Relaxed structures from a DFT study of the reaction BCl3 → BCl2* + Cl* (dissociative adsorption) on bare Mo(110)

They can include metastable forms and reference structures, such as a clean host or a free molecule. Learned potentials proposed many of the starting structures, and made any amorphous part.

A slab (BCl3Mo64), relaxed in r2SCAN+rVV10 with the first 32 atoms held:
68
Lattice="10.8912 0 0 -3.6304 10.2683 0 0 0 22.5" pbc="T T F"
Mo 0.908 1.284 6
Mo 3.63 1.284 6
Mo 6.353 1.284 6
Mo 9.076 1.284 6
Mo 0 3.851 6
Mo 2.723 3.851 6
Mo 5.446 3.851 6
Mo 8.168 3.851 6
Mo -0.908 6.418 6
Mo 1.815 6.418 6
Mo 4.538 6.418 6
Mo 7.261 6.418 6
Mo -1.815 8.985 6
Mo 0.908 8.985 6
Mo 3.63 8.985 6
Mo 6.353 8.985 6
Mo 0 0 8.223
Mo 2.723 0 8.223
Mo 5.446 0 8.223
Mo 8.168 0 8.223
Mo -0.908 2.567 8.223
Mo 1.815 2.567 8.223
Mo 4.538 2.567 8.223
Mo 7.261 2.567 8.223
Mo -1.815 5.134 8.223
Mo 0.908 5.134 8.223
Mo 3.63 5.134 8.223
Mo 6.353 5.134 8.223
Mo -2.723 7.701 8.223
Mo 0 7.701 8.223
Mo 2.723 7.701 8.223
Mo 5.446 7.701 8.223
Mo 9.077 1.283 10.448
Mo 0 3.853 10.45
Mo 1.821 6.413 10.448
Mo 3.628 8.984 10.45
Mo 0.907 1.288 10.46
Mo 3.633 1.279 10.452
Mo 6.344 1.292 10.462
Mo 2.735 3.842 10.459
Mo 5.432 3.86 10.458
Mo 8.157 3.857 10.462
Mo -0.905 6.416 10.453
Mo 4.55 6.409 10.459
Mo 7.266 6.417 10.452
Mo -1.817 8.986 10.463
Mo 0.911 8.983 10.452
Mo 6.349 8.984 10.46
Mo 8.176 0.001 12.59
Mo 10.884 0.005 12.594
Mo 7.295 2.543 12.555
Mo 1.785 2.554 12.565
Mo 9.985 2.56 12.59
Mo -1.795 5.134 12.573
Mo 0.891 5.134 12.568
Mo 3.645 5.124 12.65
Mo -2.709 7.706 12.577
Mo -0.001 7.702 12.584
Mo 2.718 7.717 12.568
Mo 5.448 7.734 12.565
Mo 1.822 10.249 12.573
Mo -0.908 10.253 12.577
Mo 4.522 2.54 12.684
Mo 6.373 5.158 12.684
B 4.786 4.316 14.561
Cl 4.633 2.56 15.228
Cl 6.391 5.046 15.228
Cl 3.334 5.343 15.204

A slab (BCl3Mo64), relaxed in r2SCAN+rVV10 with the first 32 atoms held:
68
Lattice="10.8912 0 0 -3.6304 10.2683 0 0 0 22.5" pbc="T T F"
Mo 0.908 1.284 6
Mo 3.63 1.284 6
Mo 6.353 1.284 6
Mo 9.076 1.284 6
Mo 0 3.851 6
Mo 2.723 3.851 6
Mo 5.446 3.851 6
Mo 8.168 3.851 6
Mo -0.908 6.418 6
Mo 1.815 6.418 6
Mo 4.538 6.418 6
Mo 7.261 6.418 6
Mo -1.815 8.985 6
Mo 0.908 8.985 6
Mo 3.63 8.985 6
Mo 6.353 8.985 6
Mo 0 0 8.223
Mo 2.723 0 8.223
Mo 5.446 0 8.223
Mo 8.168 0 8.223
Mo -0.908 2.567 8.223
Mo 1.815 2.567 8.223
Mo 4.538 2.567 8.223
Mo 7.261 2.567 8.223
Mo -1.815 5.134 8.223
Mo 0.908 5.134 8.223
Mo 3.63 5.134 8.223
Mo 6.353 5.134 8.223
Mo -2.723 7.701 8.223
Mo 0 7.701 8.223
Mo 2.723 7.701 8.223
Mo 5.446 7.701 8.223
Mo 9.076 1.286 10.45
Mo 0.007 3.846 10.449
Mo 1.813 6.417 10.45
Mo 3.632 8.984 10.448
Mo 0.92 1.275 10.459
Mo 3.617 1.293 10.458
Mo 6.342 1.289 10.463
Mo 2.735 3.842 10.459
Mo 5.451 3.85 10.451
Mo 8.171 3.848 10.453
Mo -0.905 6.416 10.452
Mo 4.534 6.417 10.46
Mo 7.259 6.419 10.463
Mo -1.812 8.98 10.451
Mo 0.898 8.993 10.463
Mo 6.353 8.989 10.46
Mo 7.282 2.567 12.574
Mo 9.968 2.566 12.568
Mo 0.904 5.15 12.568
Mo 6.368 5.139 12.577
Mo 9.075 5.135 12.584
Mo 3.633 5.166 12.566
Mo 0.006 7.682 12.573
Mo 2.731 7.702 12.59
Mo 5.439 7.705 12.594
Mo 8.169 7.686 12.577
Mo 1.85 10.243 12.556
Mo 4.54 10.261 12.59
Mo 7.232 10.255 12.565
Mo 1.831 2.555 12.651
Mo 4.558 2.591 12.684
Mo -0.924 10.242 12.684
B 2.971 1.75 14.563
Cl 4.575 2.481 15.227
Cl 1.519 2.777 15.205
Cl -0.812 10.262 15.228

A slab (BCl3Mo64), relaxed in r2SCAN+rVV10 with the first 32 atoms held:
68
Lattice="10.8912 0 0 -3.6304 10.2683 0 0 0 22.5" pbc="T T F"
Mo 0.908 1.284 6
Mo 3.63 1.284 6
Mo 6.353 1.284 6
Mo 9.076 1.284 6
Mo 0 3.851 6
Mo 2.723 3.851 6
Mo 5.446 3.851 6
Mo 8.168 3.851 6
Mo -0.908 6.418 6
Mo 1.815 6.418 6
Mo 4.538 6.418 6
Mo 7.261 6.418 6
Mo -1.815 8.985 6
Mo 0.908 8.985 6
Mo 3.63 8.985 6
Mo 6.353 8.985 6
Mo 0 0 8.223
Mo 2.723 0 8.223
Mo 5.446 0 8.223
Mo 8.168 0 8.223
Mo -0.908 2.567 8.223
Mo 1.815 2.567 8.223
Mo 4.538 2.567 8.223
Mo 7.261 2.567 8.223
Mo -1.815 5.134 8.223
Mo 0.908 5.134 8.223
Mo 3.63 5.134 8.223
Mo 6.353 5.134 8.223
Mo -2.723 7.701 8.223
Mo 0 7.701 8.223
Mo 2.723 7.701 8.223
Mo 5.446 7.701 8.223
Mo 9.07 1.288 10.448
Mo 0 3.849 10.449
Mo 1.814 6.418 10.448
Mo 3.633 8.985 10.449
Mo 0.905 1.285 10.452
Mo 3.625 1.284 10.451
Mo 6.342 1.292 10.459
Mo 2.734 3.845 10.462
Mo 5.459 3.84 10.458
Mo 8.156 3.859 10.459
Mo -0.907 6.414 10.46
Mo 4.547 6.409 10.462
Mo 7.258 6.422 10.451
Mo -1.813 8.983 10.462
Mo 0.911 8.986 10.46
Mo 6.351 8.986 10.452
Mo 0.001 -0.001 12.584
Mo -0.89 2.567 12.567
Mo 1.795 2.567 12.573
Mo -1.786 5.147 12.565
Mo 0.907 5.141 12.59
Mo 3.596 5.158 12.555
Mo -2.723 7.716 12.577
Mo 0.006 7.697 12.594
Mo 2.715 7.7 12.59
Mo 5.439 7.72 12.573
Mo 1.813 10.236 12.565
Mo -0.922 10.263 12.577
Mo 4.543 10.252 12.567
Mo 4.518 2.542 12.684
Mo 7.245 2.578 12.651
Mo 6.37 5.161 12.685
B 6.106 3.384 14.56
Cl 7.558 2.358 15.207
Cl 4.501 2.654 15.228
Cl 6.259 5.14 15.229

A slab (BCl3Mo64), relaxed in r2SCAN+rVV10 with the first 32 atoms held:
68
Lattice="10.8912 0 0 -3.6304 10.2683 0 0 0 22.5" pbc="T T F"
Mo 0.908 1.284 6
Mo 3.63 1.284 6
Mo 6.353 1.284 6
Mo 9.076 1.284 6
Mo 0 3.851 6
Mo 2.723 3.851 6
Mo 5.446 3.851 6
Mo 8.168 3.851 6
Mo -0.908 6.418 6
Mo 1.815 6.418 6
Mo 4.538 6.418 6
Mo 7.261 6.418 6
Mo -1.815 8.985 6
Mo 0.908 8.985 6
Mo 3.63 8.985 6
Mo 6.353 8.985 6
Mo 0 0 8.223
Mo 2.723 0 8.223
Mo 5.446 0 8.223
Mo 8.168 0 8.223
Mo -0.908 2.567 8.223
Mo 1.815 2.567 8.223
Mo 4.538 2.567 8.223
Mo 7.261 2.567 8.223
Mo -1.815 5.134 8.223
Mo 0.908 5.134 8.223
Mo 3.63 5.134 8.223
Mo 6.353 5.134 8.223
Mo -2.723 7.701 8.223
Mo 0 7.701 8.223
Mo 2.723 7.701 8.223
Mo 5.446 7.701 8.223
Mo 0.887 1.273 10.43
Mo 8.177 3.867 10.433
Mo 4.545 6.429 10.423
Mo 0.9 8.975 10.432
Mo 3.631 1.29 10.478
Mo 6.356 1.278 10.453
Mo 9.067 1.293 10.46
Mo 0.013 3.846 10.461
Mo 2.735 3.845 10.466
Mo 5.447 3.851 10.466
Mo -0.907 6.415 10.46
Mo 1.826 6.415 10.469
Mo 7.258 6.423 10.456
Mo -1.82 8.988 10.454
Mo 3.629 8.988 10.466
Mo 6.342 8.993 10.457
Mo 10.864 0.011 12.583
Mo -0.854 2.575 12.589
Mo 1.792 2.56 12.624
Mo 7.323 2.629 12.614
Mo 3.631 5.115 12.621
Mo -1.8 5.151 12.566
Mo 0.841 5.178 12.594
Mo 6.336 5.173 12.565
Mo -0.008 7.701 12.581
Mo 2.74 7.66 12.558
Mo 5.454 7.687 12.574
Mo 8.157 7.713 12.59
Mo -0.925 10.244 12.575
Mo 1.74 10.26 12.648
Mo 4.571 2.479 12.659
Mo 4.543 10.235 12.655
B 6.317 1.385 14.13
Cl 3.211 3.488 14.538
Cl 3.068 9.896 14.908
Cl 6.886 2.711 15.265

A slab (BCl3Mo64), relaxed in r2SCAN+rVV10 with the first 32 atoms held:
68
Lattice="10.8912 0 0 -3.6304 10.2683 0 0 0 22.5" pbc="T T F"
Mo 0.908 1.284 6
Mo 3.63 1.284 6
Mo 6.353 1.284 6
Mo 9.076 1.284 6
Mo 0 3.851 6
Mo 2.723 3.851 6
Mo 5.446 3.851 6
Mo 8.168 3.851 6
Mo -0.908 6.418 6
Mo 1.815 6.418 6
Mo 4.538 6.418 6
Mo 7.261 6.418 6
Mo -1.815 8.985 6
Mo 0.908 8.985 6
Mo 3.63 8.985 6
Mo 6.353 8.985 6
Mo 0 0 8.223
Mo 2.723 0 8.223
Mo 5.446 0 8.223
Mo 8.168 0 8.223
Mo -0.908 2.567 8.223
Mo 1.815 2.567 8.223
Mo 4.538 2.567 8.223
Mo 7.261 2.567 8.223
Mo -1.815 5.134 8.223
Mo 0.908 5.134 8.223
Mo 3.63 5.134 8.223
Mo 6.353 5.134 8.223
Mo -2.723 7.701 8.223
Mo 0 7.701 8.223
Mo 2.723 7.701 8.223
Mo 5.446 7.701 8.223
Mo 9.073 1.286 10.446
Mo 0.005 3.844 10.445
Mo 5.474 3.87 10.431
Mo 1.817 6.415 10.441
Mo 7.267 6.444 10.443
Mo -1.822 8.97 10.444
Mo 0.912 1.276 10.457
Mo 3.614 1.277 10.451
Mo 6.344 1.295 10.476
Mo 2.732 3.844 10.468
Mo 8.166 3.854 10.464
Mo -0.906 6.412 10.456
Mo 4.54 6.415 10.457
Mo 0.91 8.987 10.462
Mo 3.624 8.996 10.453
Mo 6.352 8.99 10.457
Mo 2.696 0.007 12.614
Mo 8.147 -0.001 12.592
Mo 7.334 2.518 12.637
Mo 4.565 2.627 12.632
Mo 9.978 2.565 12.58
Mo -1.805 5.128 12.57
Mo 0.907 5.143 12.585
Mo 3.56 5.185 12.583
Mo 6.333 5.153 12.598
Mo 0.004 7.671 12.559
Mo 2.725 7.706 12.587
Mo 5.445 7.677 12.592
Mo 8.163 7.704 12.57
Mo 1.843 10.208 12.648
Mo 7.25 10.265 12.585
Mo 1.781 2.582 12.668
B 3.279 1.679 14.185
Cl 6.052 3.518 14.525
Cl 3.999 0.044 14.888
Cl 2.161 2.537 15.368

A slab (BCl3Mo64), relaxed in r2SCAN+rVV10 with the first 32 atoms held:
68
Lattice="10.8912 0 0 -3.6304 10.2683 0 0 0 22.5" pbc="T T F"
Mo 0.908 1.284 6
Mo 3.63 1.284 6
Mo 6.353 1.284 6
Mo 9.076 1.284 6
Mo 0 3.851 6
Mo 2.723 3.851 6
Mo 5.446 3.851 6
Mo 8.168 3.851 6
Mo -0.908 6.418 6
Mo 1.815 6.418 6
Mo 4.538 6.418 6
Mo 7.261 6.418 6
Mo -1.815 8.985 6
Mo 0.908 8.985 6
Mo 3.63 8.985 6
Mo 6.353 8.985 6
Mo 0 0 8.223
Mo 2.723 0 8.223
Mo 5.446 0 8.223
Mo 8.168 0 8.223
Mo -0.908 2.567 8.223
Mo 1.815 2.567 8.223
Mo 4.538 2.567 8.223
Mo 7.261 2.567 8.223
Mo -1.815 5.134 8.223
Mo 0.908 5.134 8.223
Mo 3.63 5.134 8.223
Mo 6.353 5.134 8.223
Mo -2.723 7.701 8.223
Mo 0 7.701 8.223
Mo 2.723 7.701 8.223
Mo 5.446 7.701 8.223
Mo 3.627 1.285 10.44
Mo 9.058 1.276 10.428
Mo 5.451 3.855 10.446
Mo 1.817 6.434 10.427
Mo -1.816 8.981 10.448
Mo 0.907 1.287 10.471
Mo 6.338 1.287 10.465
Mo 0.008 3.846 10.463
Mo 8.177 3.842 10.46
Mo 2.724 3.853 10.47
Mo -0.897 6.415 10.462
Mo 4.535 6.42 10.461
Mo 7.264 6.417 10.461
Mo 0.901 8.991 10.462
Mo 3.626 8.987 10.451
Mo 6.349 8.987 10.459
Mo 5.445 0.012 12.59
Mo 8.155 0.012 12.58
Mo 1.873 2.493 12.63
Mo 7.315 2.575 12.584
Mo 9.971 2.571 12.629
Mo 0.898 5.132 12.624
Mo 6.365 5.147 12.578
Mo 3.622 5.171 12.559
Mo 9.014 5.176 12.591
Mo 0.019 7.654 12.576
Mo 2.71 7.718 12.579
Mo 5.434 7.709 12.587
Mo 8.163 7.691 12.582
Mo 7.225 10.251 12.56
Mo 4.582 2.602 12.663
Mo -0.951 10.241 12.669
B 3.483 1.4 14.228
Cl 0.534 3.468 14.532
Cl 4.297 2.725 15.258
Cl -0.682 10.21 15.269

A slab (BCl3Mo64), relaxed in r2SCAN+rVV10 with the first 32 atoms held:
68
Lattice="10.8912 0 0 -3.6304 10.2683 0 0 0 22.5" pbc="T T F"
Mo 0.908 1.284 6
Mo 3.63 1.284 6
Mo 6.353 1.284 6
Mo 9.076 1.284 6
Mo 0 3.851 6
Mo 2.723 3.851 6
Mo 5.446 3.851 6
Mo 8.168 3.851 6
Mo -0.908 6.418 6
Mo 1.815 6.418 6
Mo 4.538 6.418 6
Mo 7.261 6.418 6
Mo -1.815 8.985 6
Mo 0.908 8.985 6
Mo 3.63 8.985 6
Mo 6.353 8.985 6
Mo 0 0 8.223
Mo 2.723 0 8.223
Mo 5.446 0 8.223
Mo 8.168 0 8.223
Mo -0.908 2.567 8.223
Mo 1.815 2.567 8.223
Mo 4.538 2.567 8.223
Mo 7.261 2.567 8.223
Mo -1.815 5.134 8.223
Mo 0.908 5.134 8.223
Mo 3.63 5.134 8.223
Mo 6.353 5.134 8.223
Mo -2.723 7.701 8.223
Mo 0 7.701 8.223
Mo 2.723 7.701 8.223
Mo 5.446 7.701 8.223
Mo 8.195 3.849 10.445
Mo 2.732 3.861 10.431
Mo -0.91 6.419 10.448
Mo 0.898 8.973 10.437
Mo 6.321 8.962 10.405
Mo 0.917 1.29 10.456
Mo 3.633 1.286 10.471
Mo 6.352 1.284 10.467
Mo 9.077 1.282 10.464
Mo 0.003 3.843 10.466
Mo 5.455 3.843 10.469
Mo 1.811 6.421 10.455
Mo 4.528 6.404 10.451
Mo 7.262 6.42 10.46
Mo -1.823 8.988 10.465
Mo 3.622 8.988 10.455
Mo 7.315 2.546 12.628
Mo 1.858 2.568 12.628
Mo 4.466 2.634 12.625
Mo -1.815 5.136 12.583
Mo 3.644 5.137 12.578
Mo 0.909 5.175 12.555
Mo 6.353 5.152 12.578
Mo -2.707 7.687 12.588
Mo -0.001 7.697 12.58
Mo 2.725 7.726 12.584
Mo 5.439 7.704 12.571
Mo -0.873 10.242 12.648
Mo 4.596 10.221 12.601
Mo 7.217 10.222 12.58
Mo 1.845 10.256 12.616
Mo 9.931 2.611 12.672
B 1.178 0.806 14.195
Cl 5.797 1.68 14.511
Cl 0.578 2.501 14.87
Cl 2.451 0.053 15.311
